Relaxed point defects in NaDyTe2 (R-3m)

Each is one defect in a periodic cell, named by the atoms that it adds and removes. Nearby atoms may have rearranged, and its site needn't be the most stable one. Unless it was free, the lattice is the bulk crystal's, which may come from another functional.

One interstitial H atom (Dy12HNa12Te24, charge +1), loosely relaxed in r2SCAN+rVV10:
49
Lattice="-8.7711 2.532 -7.4242 -2.1928 -8.862 -7.4242 -10.9639 1.266 7.4242" pbc="T T T"
Dy -10.966 -3.72 -11.183
Te -10.967 -6.388 -9.489
Te -6.524 -6.3 -9.354
Te -13.154 -2.539 -9.384
Te -8.789 -2.522 -9.361
Na -17.568 -5.018 -7.418
Na -13.229 -5.027 -7.392
Na -8.695 -5.04 -7.394
Na -11 -1.239 -7.436
Te -8.779 -7.579 -5.482
Te -4.394 -7.581 -5.457
Te -15.367 -3.776 -5.459
Te -10.951 -3.772 -5.496
Te -6.573 -3.745 -5.465
Te -13.23 -0.002 -5.506
Te -19.736 -3.79 -5.436
Te -8.765 0.111 -5.355
Dy -15.296 -6.308 -3.709
Dy -10.959 -6.308 -3.731
Dy -6.592 -6.292 -3.736
Dy -17.539 -2.496 -3.697
Dy -13.164 -2.528 -3.727
Dy -8.772 -2.539 -3.692
Dy -4.372 -2.523 -3.688
Dy -15.406 1.289 -3.715
Dy -11.188 1.275 -3.744
Dy -6.349 1.27 -3.735
H -8.781 1.382 -3.556
Te -13.133 -5.032 -1.966
Te -8.776 -5.044 -1.966
Te -15.336 -1.239 -1.969
Te -10.968 -1.233 -1.991
Te -6.573 -1.231 -1.973
Te -13.204 2.576 -1.951
Te -2.183 -1.243 -1.945
Te -17.551 2.564 -1.95
Na -13.16 -7.54 -0.01
Na -15.32 -3.759 0.012
Na -10.963 -3.785 -0.002
Na -6.616 -3.788 -0.028
Na -17.503 0.023 -0.023
Na -13.124 0.005 -0.029
Na -8.771 -0.022 0.01
Na -4.387 0.015 -0.002
Te -15.282 1.257 1.931
Te -10.954 1.285 1.947
Te -13.151 -2.493 1.953
Te -8.796 -2.52 1.963
Dy -10.963 -1.238 3.727
